Relaxed surfaces of Hf15N28Y12 (R-3m)

Miller indices refer to the conventional cell with roughly a = 3.3 Å, c = 222.5 Å. A slab's termination, or an adsorbate's site, needn't be the most stable one. Unless it was free, the lattice is the bulk crystal's, which may come from another functional.

A (0001) slab (15 Hf, 28 N and 12 Y atoms), relaxed in r2SCAN:
55
Lattice="3.3088 0 0 -1.6544 2.8655 0 0 0 87.7074" pbc="T T F"
N 0 0 7.555
Hf 1.654 0.955 8.243
N 0 1.91 9.911
Hf 0 0 11.063
N 1.654 0.955 12.295
Y 0 1.91 13.83
N 0 0 15.32
Hf 1.654 0.955 16.542
N 0 1.91 17.778
Y 0 0 19.277
N 1.654 0.955 20.779
Hf 0 1.91 22.004
N 0 0 23.24
Y 1.654 0.955 24.743
N 0 1.91 26.236
Hf 0 0 27.47
N 1.654 0.955 28.7
Y 0 1.91 30.197
N 0 0 31.7
Hf 1.654 0.955 32.93
N 0 1.91 34.16
Y 0 0 35.662
N 1.654 0.955 37.161
Hf 0 1.91 38.392
N 0 0 39.622
Y 1.654 0.955 41.122
N 0 1.91 42.624
Hf 0 0 43.854
N 1.654 0.955 45.084
Y 0 1.91 46.586
N 0 0 48.085
Hf 1.654 0.955 49.315
N 0 1.91 50.546
Y 0 0 52.046
N 1.654 0.955 53.547
Hf 0 1.91 54.777
N 0 0 56.007
Y 1.654 0.955 57.51
N 0 1.91 59.007
Hf 0 0 60.238
N 1.654 0.955 61.471
Y 0 1.91 62.965
N 0 0 64.468
Hf 1.654 0.955 65.703
N 0 1.91 66.929
Y 0 0 68.43
N 1.654 0.955 69.929
Hf 0 1.91 71.166
N 0 0 72.387
Y 1.654 0.955 73.878
N 0 1.91 75.412
Hf 0 0 76.644
N 1.654 0.955 77.797
Hf 0 1.91 79.465
N 0 0 80.152

A (0 1 -1 11) slab (60 Hf, 112 N and 48 Y atoms), relaxed in r2SCAN with the first 81 atoms held:
220
Lattice="3.3088 0 0 1.6544 74.9013 0 0 0 26.5008" pbc="T T F"
Y 3.309 40.224 11.224
N 1.654 60.751 11.238
Hf 1.654 6.659 11.292
N 3.309 27.487 11.349
Hf 1.654 34.541 11.383
N 3.309 55.213 11.418
Hf 3.309 1.117 11.472
N 1.654 21.926 11.526
N 1.654 49.673 11.598
N 3.309 16.386 11.705
Hf 3.309 70.48 11.652
N 3.309 44.132 11.777
Hf 1.654 64.941 11.831
N 1.654 10.845 11.885
Hf 3.309 31.517 11.92
N 1.654 38.572 11.954
Hf 3.309 59.399 12.011
N 3.309 5.307 12.065
Y 1.654 25.835 12.079
N 3.309 33.83 12.247
Hf 1.654 53.86 12.191
N 3.309 74.669 12.245
Y 3.309 20.308 12.261
Y 1.654 14.762 12.44
Hf 3.309 48.316 12.37
N 1.654 69.13 12.425
Hf 1.654 42.775 12.55
Y 3.309 9.231 12.621
N 1.654 29.714 12.629
N 3.309 63.586 12.604
Hf 3.309 37.218 12.727
Y 1.654 3.687 12.8
N 3.309 24.225 12.816
N 1.654 58.048 12.784
N 1.654 18.686 12.996
N 3.309 52.505 12.964
Y 1.654 73.052 12.981
N 1.654 46.97 13.144
N 3.309 13.152 13.177
Y 3.309 67.506 13.16
N 3.309 41.432 13.324
Y 1.654 61.969 13.34
N 1.654 7.609 13.356
Hf 3.309 28.438 13.413
N 3.309 2.071 13.536
N 1.654 35.943 13.511
Y 3.309 56.425 13.519
Hf 1.654 22.881 13.59
Y 1.654 50.895 13.7
N 3.309 71.428 13.715
Hf 3.309 17.34 13.77
Hf 1.654 11.797 13.949
N 3.309 31.826 13.893
Y 3.309 45.348 13.879
N 1.654 65.889 13.895
Hf 3.309 6.257 14.129
Y 1.654 39.822 14.061
N 3.309 60.349 14.075
N 1.654 27.085 14.186
Hf 3.309 34.139 14.221
Hf 1.654 0.715 14.309
N 1.654 54.811 14.255
N 3.309 21.524 14.363
N 3.309 49.271 14.435
N 1.654 15.984 14.542
Hf 1.654 70.078 14.489
N 1.654 43.73 14.615
N 3.309 10.443 14.722
Hf 3.309 64.539 14.669
Hf 1.654 31.115 14.757
N 3.309 38.17 14.792
Hf 1.654 58.997 14.848
N 1.654 4.905 14.902
Y 3.309 25.433 14.916
Hf 3.309 53.458 15.028
Y 1.654 19.906 15.098
N 1.654 33.428 15.084
N 1.654 74.267 15.082
Hf 1.654 47.914 15.207
Y 3.309 14.36 15.277
N 3.309 68.728 15.262
Y 1.654 62.646 7.685
N 3.309 31.58 7.835
N 3.309 42.03 7.945
Y 3.309 57.124 7.854
N 1.654 8.214 7.989
Y 1.654 51.597 8.03
Hf 1.654 23.749 8.146
N 1.654 36.718 8.119
N 3.309 2.647 8.161
Hf 3.309 29.564 8.189
Y 1.654 40.689 8.19
Y 3.309 46.078 8.205
Hf 3.309 18.155 8.325
N 3.309 71.987 8.344
Hf 3.309 7.174 8.538
Hf 1.654 12.62 8.498
N 1.654 28.264 8.459
N 3.309 61.175 8.497
N 1.654 66.447 8.496
Hf 3.309 35.553 8.626
Hf 1.654 1.617 8.72
N 3.309 22.451 8.711
N 1.654 55.653 8.667
N 3.309 50.118 8.849
N 1.654 16.893 8.894
Hf 1.654 32.254 8.89
Hf 1.654 70.952 8.904
N 1.654 44.667 9.004
Hf 3.309 65.379 8.973
N 3.309 11.367 9.089
Y 3.309 26.403 9.083
N 1.654 34.217 9.129
Hf 1.654 59.839 9.235
Y 1.654 20.806 9.337
N 3.309 39.115 9.276
N 1.654 5.721 9.37
Hf 3.309 54.319 9.42
Y 3.309 15.244 9.532
N 3.309 0.168 9.56
Y 1.654 9.673 9.635
Hf 3.309 43.149 9.576
Hf 1.654 48.79 9.605
N 3.309 69.51 9.749
Y 3.309 4.158 9.763
Hf 1.654 37.849 9.781
N 1.654 63.857 9.829
N 3.309 58.426 9.92
Y 3.309 73.503 9.938
N 1.654 24.686 9.984
N 3.309 30.023 10.126
N 1.654 52.898 10.1
Y 1.654 67.92 10.119
N 3.309 19.112 10.168
N 1.654 13.564 10.344
N 3.309 47.349 10.272
N 3.309 8.038 10.514
N 1.654 41.84 10.499
Y 3.309 62.399 10.521
N 3.309 36.296 10.631
N 1.654 2.492 10.697
Hf 1.654 28.807 10.709
Y 1.654 56.886 10.692
Hf 3.309 23.306 10.784
N 1.654 32.264 10.946
Y 3.309 51.354 10.869
N 1.654 71.848 10.878
Hf 1.654 17.744 10.973
Y 1.654 45.769 11.043
N 3.309 66.271 11.081
Hf 3.309 12.214 11.154
Hf 1.654 36.846 15.431
Hf 3.309 42.336 15.352
N 1.654 63.206 15.419
Y 1.654 8.822 15.463
N 3.309 29.38 15.501
Y 3.309 3.225 15.631
N 1.654 23.859 15.582
N 3.309 57.629 15.622
N 3.309 18.319 15.75
N 1.654 52.082 15.803
Y 3.309 72.592 15.809
N 1.654 12.746 15.986
N 3.309 35.615 16.022
N 3.309 46.526 15.987
Y 1.654 67.08 15.978
N 3.309 7.233 16.229
N 1.654 40.967 16.161
N 1.654 1.679 16.399
Hf 1.654 27.83 16.361
Y 3.309 61.558 16.38
Hf 3.309 22.468 16.59
Y 1.654 55.973 16.562
N 1.654 71.053 16.58
Y 3.309 50.413 16.738
N 3.309 65.622 16.671
Hf 1.654 16.952 16.778
N 1.654 59.967 16.75
Hf 1.654 5.793 16.897
Hf 3.309 11.464 16.946
N 3.309 26.577 16.854
Y 1.654 44.876 16.877
N 3.309 54.406 16.94
N 1.654 21.112 17.038
N 1.654 31.489 16.959
Y 3.309 39.244 17.048
Hf 3.309 0.26 17.081
N 1.654 48.845 17.131
N 3.309 15.565 17.232
Hf 1.654 33.458 17.177
Hf 3.309 69.64 17.264
N 3.309 43.177 17.409
N 1.654 9.928 17.51
Hf 3.309 30.148 17.498
Hf 1.654 64.099 17.527
Hf 3.309 58.525 17.596
N 3.309 4.462 17.651
N 1.654 37.394 17.674
Hf 1.654 52.956 17.779
N 3.309 73.826 17.833
Y 1.654 24.985 17.948
N 1.654 28.995 18.008
Hf 3.309 36.094 17.963
Hf 1.654 41.895 17.998
Hf 3.309 47.389 17.958
N 3.309 63.031 18.004
N 1.654 68.303 18.003
Y 3.309 19.522 18.087
N 3.309 23.661 18.188
N 1.654 57.49 18.155
Y 3.309 8.511 18.297
Y 1.654 13.998 18.27
N 1.654 18.174 18.339
N 3.309 34.07 18.277
N 3.309 51.925 18.338
Y 1.654 2.983 18.47
N 3.309 12.628 18.528
N 1.654 46.347 18.508
Y 1.654 72.354 18.646
Y 3.309 66.833 18.814

A (0 1 -1 11) slab (60 Hf, 112 N and 48 Y atoms), relaxed in r2SCAN with the first 82 atoms held:
220
Lattice="3.3088 0 0 1.6544 74.9013 0 0 0 26.5385" pbc="T T F"
N 3.309 24.74 11.15
N 3.309 52.486 11.222
N 1.654 19.199 11.329
Hf 1.654 73.294 11.276
N 1.654 46.946 11.402
N 3.309 13.659 11.509
Hf 1.654 34.331 11.544
Hf 3.309 67.755 11.456
N 3.309 41.385 11.578
Hf 1.654 62.213 11.635
N 1.654 8.121 11.689
Y 3.309 28.648 11.703
Hf 3.309 56.673 11.815
N 3.309 2.581 11.869
Y 1.654 23.122 11.885
N 1.654 36.644 11.871
Hf 1.654 51.13 11.994
N 3.309 71.944 12.049
Y 3.309 17.575 12.064
Y 1.654 12.045 12.245
Hf 3.309 45.589 12.174
N 1.654 66.4 12.228
N 3.309 32.527 12.253
Y 3.309 6.501 12.424
N 1.654 27.038 12.44
Hf 1.654 40.032 12.351
N 3.309 60.861 12.408
Y 1.654 0.964 12.605
N 3.309 21.5 12.62
N 1.654 55.318 12.588
N 1.654 15.965 12.801
N 3.309 49.784 12.768
Y 1.654 70.319 12.784
N 1.654 44.245 12.948
N 3.309 10.423 12.98
Hf 1.654 31.252 13.037
Y 3.309 64.783 12.964
N 3.309 38.757 13.135
Y 1.654 59.239 13.143
N 1.654 4.884 13.16
Hf 3.309 25.695 13.214
Y 3.309 53.708 13.324
N 1.654 74.242 13.339
Hf 1.654 20.154 13.394
N 1.654 34.64 13.517
Y 1.654 48.162 13.503
N 3.309 68.702 13.519
Hf 3.309 14.61 13.573
Y 3.309 42.635 13.685
N 1.654 63.163 13.699
Hf 1.654 9.071 13.753
N 3.309 29.898 13.81
Hf 1.654 36.953 13.845
Hf 3.309 3.529 13.933
N 3.309 57.625 13.879
N 1.654 24.338 13.987
N 1.654 52.084 14.059
Hf 3.309 72.892 14.113
N 3.309 18.797 14.166
N 3.309 46.544 14.239
N 1.654 13.257 14.346
Hf 1.654 67.353 14.293
Hf 3.309 33.929 14.381
N 1.654 40.983 14.416
N 3.309 7.719 14.526
Y 1.654 28.246 14.54
Hf 3.309 61.811 14.472
N 1.654 2.179 14.706
Y 3.309 22.72 14.722
N 3.309 36.242 14.709
Hf 1.654 56.271 14.652
Hf 3.309 50.728 14.831
Y 1.654 17.173 14.901
N 1.654 71.542 14.886
Hf 1.654 45.187 15.011
Y 3.309 11.643 15.082
N 1.654 32.125 15.09
N 3.309 65.998 15.065
Hf 3.309 39.63 15.189
N 1.654 60.459 15.245
Y 1.654 6.099 15.262
N 3.309 26.636 15.277
Hf 1.654 37.213 7.663
Y 3.309 54.37 7.669
N 1.654 35.266 7.751
Y 1.654 48.836 7.843
Hf 1.654 20.926 7.977
Y 3.309 43.202 8.014
N 1.654 74.85 7.973
Hf 3.309 15.406 8.117
N 3.309 69.282 8.145
Hf 1.654 9.875 8.304
N 1.654 63.72 8.329
Hf 3.309 4.352 8.482
N 3.309 19.686 8.529
N 3.309 30.368 8.498
N 1.654 52.902 8.48
N 3.309 58.178 8.479
Hf 3.309 73.81 8.521
N 1.654 25.059 8.562
N 3.309 47.364 8.648
N 1.654 14.145 8.695
Y 1.654 29.008 8.685
Hf 3.309 34.321 8.68
N 3.309 37.825 8.659
Hf 1.654 68.252 8.704
Y 3.309 23.752 8.772
N 1.654 41.705 8.821
N 3.309 8.617 8.879
Hf 3.309 62.686 8.888
Hf 1.654 57.11 8.955
N 1.654 3.101 9.074
Y 1.654 18.011 9.153
Hf 3.309 51.563 9.22
Y 3.309 12.499 9.328
Hf 1.654 46.01 9.406
N 1.654 72.356 9.353
Y 1.654 6.973 9.517
N 3.309 66.803 9.544
Y 3.309 1.406 9.62
N 1.654 32.954 9.568
Hf 3.309 40.315 9.631
N 1.654 61.243 9.733
Y 3.309 70.793 9.746
N 1.654 21.856 9.785
N 3.309 27.495 9.777
N 3.309 55.586 9.811
N 1.654 50.15 9.904
Y 1.654 65.237 9.922
N 3.309 16.356 9.973
Hf 3.309 31.535 10.088
N 3.309 44.605 10.076
Y 3.309 59.651 10.102
N 1.654 10.832 10.156
Hf 1.654 26.132 10.225
N 3.309 5.297 10.328
N 3.309 35.169 10.471
N 1.654 39.199 10.455
Y 1.654 54.131 10.504
N 3.309 74.673 10.498
Hf 3.309 20.521 10.619
Y 3.309 48.609 10.676
N 1.654 69.127 10.681
Hf 1.654 15.011 10.771
Y 1.654 43.057 10.824
Hf 3.309 37.334 10.892
N 3.309 63.58 10.862
Hf 3.309 9.477 10.955
Hf 1.654 3.949 11.139
N 1.654 30.231 11.076
N 1.654 58.003 11.064
Y 3.309 0.556 15.447
N 1.654 21.138 15.383
N 3.309 54.94 15.401
N 3.309 15.592 15.538
N 1.654 49.364 15.602
Y 3.309 69.861 15.614
N 1.654 10.054 15.729
Hf 3.309 30.914 15.799
N 1.654 38.402 15.817
N 3.309 43.819 15.774
Y 1.654 64.324 15.792
N 3.309 4.482 15.968
Hf 1.654 25.334 15.991
Y 3.309 58.812 15.962
N 3.309 73.869 16.213
Hf 3.309 19.701 16.362
N 3.309 34.036 16.393
Y 1.654 53.289 16.363
N 1.654 68.313 16.383
Y 3.309 47.704 16.545
Hf 1.654 14.232 16.585
N 3.309 62.785 16.563
N 1.654 29.571 16.66
N 3.309 51.7 16.733
N 1.654 57.354 16.655
Hf 3.309 8.695 16.764
N 1.654 18.361 16.818
N 3.309 23.985 16.826
Y 1.654 42.102 16.777
Hf 1.654 3.203 16.93
N 1.654 46.144 16.915
Hf 1.654 72.429 16.881
N 3.309 12.859 17.026
Hf 3.309 36.266 16.999
N 3.309 40.576 17.117
Hf 3.309 66.893 17.064
N 1.654 7.303 17.217
Hf 1.654 61.372 17.247
Hf 1.654 33.543 17.399
N 3.309 1.663 17.493
Y 3.309 27.835 17.457
Hf 3.309 55.831 17.51
Hf 1.654 50.257 17.579
N 3.309 71.098 17.635
Y 1.654 22.112 17.819
Hf 1.654 38.979 17.801
Hf 3.309 44.687 17.756
N 1.654 65.559 17.816
Y 3.309 16.807 17.908
N 1.654 35.456 17.914
N 3.309 20.803 18.006
N 1.654 54.763 17.986
N 3.309 60.036 17.987
Y 1.654 11.274 18.071
N 1.654 15.458 18.142
N 1.654 26.183 18.08
N 3.309 31.755 18.06
N 3.309 49.223 18.137
Y 1.654 0.249 18.281
Y 3.309 5.738 18.254
N 3.309 9.921 18.318
N 3.309 37.934 18.281
N 1.654 43.673 18.327
N 1.654 4.367 18.511
Hf 1.654 30.52 18.496
Y 1.654 69.618 18.452
Hf 3.309 24.93 18.626
Y 3.309 64.086 18.63
Y 1.654 58.565 18.796

A (0 1 -1 11) slab (60 Hf, 112 N and 48 Y atoms), relaxed in r2SCAN with the first 136 atoms held:
220
Lattice="3.3088 0 0 1.6544 74.9013 0 0 0 30.6727" pbc="T T F"
Y 3.309 14.36 11.869
N 3.309 68.728 11.854
Hf 3.309 42.374 11.979
N 1.654 63.184 12.033
Y 1.654 8.829 12.05
N 3.309 29.312 12.058
Y 3.309 3.285 12.229
N 1.654 23.823 12.245
Hf 1.654 36.816 12.156
N 3.309 57.646 12.213
N 3.309 18.284 12.425
N 1.654 52.103 12.393
Y 3.309 72.65 12.41
N 1.654 12.75 12.606
N 3.309 46.568 12.573
Y 1.654 67.104 12.589
N 3.309 7.207 12.785
Hf 1.654 28.036 12.842
N 1.654 41.03 12.753
Y 3.309 61.567 12.769
N 3.309 35.541 12.94
Y 1.654 56.023 12.948
N 1.654 1.669 12.965
Hf 3.309 22.479 13.019
Y 3.309 50.493 13.129
N 1.654 71.026 13.144
Hf 1.654 16.939 13.199
N 1.654 31.424 13.322
Y 1.654 44.947 13.308
N 3.309 65.487 13.324
Hf 3.309 11.395 13.378
Y 3.309 39.42 13.49
N 1.654 59.947 13.504
Hf 1.654 5.855 13.558
N 3.309 26.683 13.615
Hf 1.654 33.737 13.65
Hf 3.309 0.313 13.738
N 3.309 54.409 13.684
N 1.654 21.122 13.792
N 1.654 48.869 13.864
Hf 3.309 69.676 13.918
N 3.309 15.582 13.972
N 3.309 43.328 14.044
Hf 1.654 64.137 14.098
N 1.654 10.041 14.151
Hf 3.309 30.713 14.186
N 1.654 37.768 14.221
N 3.309 4.503 14.331
Y 1.654 25.031 14.346
Hf 3.309 58.595 14.277
Y 3.309 19.504 14.527
N 3.309 33.026 14.514
Hf 1.654 53.056 14.457
N 3.309 73.865 14.511
Hf 3.309 47.512 14.637
Y 1.654 13.958 14.706
N 1.654 68.326 14.691
Hf 1.654 41.972 14.816
Y 3.309 8.427 14.887
N 1.654 28.91 14.895
N 3.309 62.782 14.87
Hf 3.309 36.414 14.994
Y 1.654 2.883 15.067
N 3.309 23.421 15.082
N 1.654 57.244 15.051
N 3.309 51.701 15.23
Y 1.654 72.248 15.247
N 1.654 17.882 15.262
N 3.309 12.348 15.443
N 1.654 46.166 15.411
Y 3.309 66.702 15.426
N 1.654 6.805 15.622
N 3.309 40.628 15.591
Y 1.654 61.165 15.606
Hf 3.309 27.634 15.679
N 3.309 1.267 15.802
N 1.654 35.139 15.778
Y 3.309 55.621 15.785
Hf 1.654 22.077 15.856
Hf 3.309 16.537 16.036
Y 1.654 50.091 15.967
N 3.309 70.624 15.982
Y 3.309 44.545 16.145
Hf 1.654 10.993 16.216
N 3.309 31.022 16.159
N 1.654 65.085 16.161
Y 1.654 39.018 16.327
N 3.309 59.545 16.341
Hf 3.309 5.453 16.395
N 1.654 26.281 16.452
Hf 3.309 33.335 16.487
N 1.654 54.008 16.521
N 3.309 20.72 16.629
Hf 3.309 74.813 16.575
N 3.309 48.467 16.701
N 1.654 15.18 16.809
Hf 1.654 69.274 16.755
N 1.654 42.926 16.881
Hf 3.309 63.735 16.935
N 3.309 9.639 16.988
Hf 1.654 30.311 17.023
N 3.309 37.366 17.058
Hf 1.654 58.193 17.114
N 1.654 4.101 17.169
Y 3.309 24.629 17.183
Hf 3.309 52.654 17.294
N 1.654 73.463 17.348
Y 1.654 19.102 17.364
N 1.654 32.624 17.351
Y 3.309 13.556 17.543
Hf 1.654 47.11 17.474
N 3.309 67.924 17.528
Y 1.654 8.025 17.725
N 3.309 28.508 17.732
Hf 3.309 41.57 17.653
N 1.654 62.38 17.708
Hf 1.654 36.012 17.831
Y 3.309 2.481 17.904
N 1.654 23.019 17.919
N 3.309 56.842 17.888
N 3.309 17.48 18.099
N 1.654 51.299 18.067
Y 3.309 71.846 18.084
N 3.309 45.765 18.248
N 1.654 11.946 18.28
Y 1.654 66.3 18.263
N 1.654 40.226 18.428
Y 3.309 60.763 18.443
N 3.309 6.403 18.459
Hf 1.654 27.232 18.516
N 1.654 0.865 18.639
N 3.309 34.737 18.615
Y 1.654 55.219 18.623
Hf 3.309 21.675 18.694
Y 3.309 49.689 18.804
N 1.654 70.222 18.819
N 3.309 66.157 8.02
N 1.654 60.401 8.159
Hf 1.654 65.099 8.565
Y 1.654 25.708 8.699
Hf 3.309 59.383 8.751
Y 1.654 14.588 9.053
N 3.309 63.595 9.341
N 3.309 24.222 9.488
N 1.654 57.864 9.542
N 1.654 29.532 9.616
Y 3.309 67.646 9.61
Y 1.654 61.997 9.693
N 3.309 13.084 9.848
N 1.654 18.43 9.86
Hf 3.309 28.474 10.048
Y 3.309 56.359 10.13
Hf 3.309 17.36 10.348
Hf 1.654 22.952 10.346
N 3.309 31.892 10.341
Hf 3.309 33.811 10.426
Y 3.309 45.276 10.503
N 1.654 65.926 10.525
N 3.309 71.355 10.646
Hf 1.654 11.813 10.72
N 3.309 60.322 10.672
N 1.654 26.914 10.842
N 1.654 54.762 10.939
N 3.309 21.593 10.982
Hf 1.654 30.981 11.144
Hf 1.654 70.243 11.077
N 1.654 15.84 11.196
N 1.654 43.681 11.226
N 3.309 10.415 11.316
Hf 3.309 64.512 11.297
N 3.309 49.15 11.355
Y 1.654 19.928 11.46
Y 3.309 25.488 11.528
N 1.654 33.914 11.489
Hf 1.654 58.956 11.495
N 3.309 38.009 11.747
Hf 1.654 48.061 11.78
Hf 3.309 53.466 11.784
Hf 3.309 10.583 18.888
Hf 1.654 15.988 18.893
N 3.309 26.04 18.925
Y 3.309 38.56 19.145
Hf 1.654 5.092 19.177
N 1.654 30.135 19.183
Y 1.654 44.121 19.213
N 3.309 14.898 19.318
N 1.654 20.367 19.447
N 3.309 53.634 19.357
Hf 1.654 74.438 19.376
Hf 1.654 33.068 19.529
N 1.654 48.209 19.477
Hf 3.309 68.707 19.595
N 1.654 9.287 19.734
N 3.309 42.455 19.691
N 1.654 37.134 19.831
N 3.309 3.727 20.001
Hf 1.654 52.236 19.953
N 1.654 67.595 20.026
N 3.309 73.024 20.148
Y 3.309 18.773 20.17
Hf 3.309 30.238 20.247
N 3.309 32.156 20.331
Hf 1.654 41.096 20.326
Hf 3.309 46.689 20.325
Y 3.309 7.69 20.543
Hf 3.309 35.575 20.625
N 1.654 45.618 20.812
N 3.309 50.965 20.824
Y 1.654 2.051 20.98
N 1.654 6.185 21.13
N 1.654 34.517 21.057
Y 1.654 71.304 21.062
N 3.309 39.826 21.185
N 3.309 0.453 21.332
Y 1.654 49.46 21.619
Hf 3.309 4.666 21.922
Y 1.654 38.34 21.974
Hf 3.309 73.851 22.108
N 1.654 3.647 22.514
N 1.654 72.793 22.653

A (01-18) slab (60 Hf, 112 N and 48 Y atoms), relaxed in r2SCAN with the first 81 atoms held:
220
Lattice="3.3088 0 0 0 74.5534 0 0 0 26.4525" pbc="T T F"
Hf 1.654 25.888 11.076
Hf 0 37.162 11.278
N 1.654 46.761 11.307
Hf 0 56.497 11.349
Y 0 1.152 11.408
N 1.654 10.618 11.423
N 1.654 66.232 11.392
Hf 0 20.358 11.467
N 1.654 30.111 11.511
N 0 41.211 11.695
Hf 1.654 50.964 11.74
N 0 5.091 11.814
N 0 60.705 11.783
Y 1.654 70.17 11.798
Hf 1.654 14.825 11.857
N 0 24.562 11.9
Hf 1.654 34.161 11.929
Hf 0 45.435 12.13
Hf 0 9.297 12.247
N 1.654 36.484 12.168
N 1.654 55.173 12.173
Y 0 64.645 12.189
N 1.654 74.111 12.204
N 1.654 19.032 12.29
Y 0 28.488 12.304
Hf 1.654 39.888 12.519
Hf 1.654 3.766 12.638
N 0 49.649 12.564
Y 1.654 59.111 12.579
N 0 68.583 12.595
N 0 13.502 12.681
Y 1.654 22.973 12.696
N 0 32.385 12.706
N 1.654 44.121 12.955
Y 0 53.592 12.971
N 1.654 63.054 12.985
Hf 0 72.791 13.028
N 1.654 7.975 13.071
Y 0 17.437 13.086
N 1.654 26.908 13.102
N 0 38.644 13.351
Y 1.654 48.057 13.36
N 0 57.527 13.376
Hf 1.654 67.263 13.419
N 0 2.447 13.462
Y 1.654 11.918 13.478
N 0 21.38 13.492
Hf 1.654 31.141 13.538
Y 0 42.541 13.752
N 1.654 51.997 13.766
Hf 0 61.732 13.809
Y 0 6.385 13.868
N 1.654 15.856 13.883
Hf 0 25.594 13.927
N 1.654 34.545 13.889
N 1.654 71.472 13.853
Hf 1.654 36.869 14.128
N 0 46.467 14.157
Hf 1.654 56.204 14.2
N 0 65.938 14.243
Y 1.654 0.859 14.259
N 0 10.324 14.274
Hf 1.654 20.065 14.317
N 0 29.818 14.362
N 1.654 40.918 14.545
Hf 0 50.671 14.59
N 1.654 60.411 14.633
Y 0 69.877 14.648
N 1.654 4.797 14.664
Hf 0 14.532 14.707
N 1.654 24.268 14.75
Hf 0 33.867 14.779
N 0 36.191 15.018
Hf 1.654 45.141 14.98
N 0 54.879 15.024
Y 1.654 64.351 15.039
Hf 1.654 9.003 15.098
N 0 18.738 15.141
N 0 73.817 15.054
Y 1.654 28.195 15.155
Hf 0 39.595 15.369
Y 1.654 48.508 7.681
Y 1.654 12.379 7.798
N 1.654 35.311 7.778
N 0 38.924 7.828
Y 0 42.961 8.036
N 0 57.897 7.994
Hf 1.654 67.831 7.976
N 0 2.768 8.09
N 0 21.761 8.112
Hf 1.654 31.989 8.134
Y 0 6.872 8.168
Hf 1.654 37.533 8.187
N 1.654 52.34 8.349
Hf 0 62.332 8.326
Y 1.654 1.409 8.387
Hf 0 26.227 8.431
N 1.654 71.976 8.438
N 1.654 16.204 8.467
N 0 47.068 8.552
Hf 1.654 56.876 8.584
N 0 66.614 8.578
N 0 10.932 8.668
Hf 1.654 20.741 8.703
N 0 30.611 8.675
Y 0 70.673 8.688
Hf 0 34.826 8.844
N 1.654 41.634 8.87
Hf 0 51.294 8.869
N 1.654 5.493 9.012
Hf 0 15.157 8.988
N 1.654 61.102 8.972
N 1.654 24.98 9.066
Y 1.654 28.95 9.302
N 0 36.824 9.287
Hf 1.654 45.761 9.345
Y 1.654 64.97 9.274
Hf 1.654 9.633 9.462
Hf 0 40.037 9.466
N 0 55.46 9.476
N 0 74.473 9.524
Hf 0 3.983 9.634
N 0 19.322 9.593
Y 0 59.43 9.57
Y 0 23.302 9.678
N 1.654 68.834 9.749
N 1.654 49.803 9.785
N 1.654 13.668 9.9
Y 1.654 53.883 9.91
Y 1.654 17.747 10.027
N 1.654 32.678 9.963
Hf 1.654 73.127 10.043
N 0 44.353 10.063
N 0 63.345 10.141
N 0 8.228 10.186
N 0 27.241 10.225
N 1.654 38.964 10.513
Y 0 48.375 10.527
N 1.654 57.836 10.52
N 1.654 2.744 10.644
Y 0 12.238 10.642
N 1.654 21.696 10.638
Hf 0 67.531 10.634
Hf 0 31.457 10.753
Y 1.654 42.805 10.88
N 0 52.268 10.938
Y 1.654 6.68 11.014
N 0 34.799 10.95
Hf 1.654 62.04 10.998
N 0 16.127 11.056
N 0 71.738 11.063
Hf 0 3.46 15.45
N 1.654 49.366 15.394
Y 0 58.819 15.434
N 1.654 68.314 15.385
N 1.654 13.229 15.509
Y 0 22.666 15.545
N 1.654 32.14 15.595
N 0 43.769 15.813
Y 1.654 53.258 15.804
N 0 62.756 15.803
Hf 1.654 72.52 15.812
N 0 7.663 15.927
Y 1.654 17.119 15.921
N 0 26.609 15.941
N 1.654 38.398 15.963
N 1.654 2.155 16.307
N 1.654 57.27 16.261
N 1.654 21.126 16.374
Y 0 47.739 16.428
Hf 0 66.925 16.406
Y 0 11.614 16.536
Hf 0 30.645 16.516
N 0 51.828 16.548
N 0 15.689 16.665
N 0 71.217 16.698
Hf 1.654 61.517 16.813
Y 1.654 6.069 16.877
Hf 1.654 25.342 16.914
Y 1.654 42.067 16.906
N 1.654 46.15 16.862
N 1.654 65.581 16.925
N 1.654 10.038 16.971
N 0 34.314 16.958
Hf 0 55.864 16.984
Hf 0 19.719 17.099
N 1.654 29.386 17.061
Hf 0 36.306 17.11
Y 0 0.529 17.173
N 0 40.359 17.407
N 0 60.006 17.435
N 0 4.398 17.476
N 0 23.847 17.542
Hf 1.654 50.336 17.457
Hf 1.654 14.201 17.578
Hf 1.654 33.013 17.554
Hf 0 44.715 17.727
N 1.654 54.565 17.778
Y 1.654 69.38 17.761
Hf 0 8.623 17.863
N 1.654 18.423 17.895
Hf 1.654 38.898 17.913
N 1.654 73.438 17.868
N 0 49.288 17.979
N 0 68.077 18.01
Hf 1.654 3.167 18.122
N 0 13.153 18.098
N 0 31.864 18.111
Y 0 64.089 18.06
Y 0 27.855 18.204
N 1.654 36.895 18.223
N 1.654 43.697 18.349
Y 1.654 58.627 18.278
Y 1.654 22.472 18.394
N 1.654 62.731 18.358
N 1.654 7.601 18.453
N 1.654 26.522 18.499
Hf 0 72.221 18.471
Y 0 53.117 18.649
Y 0 16.981 18.766
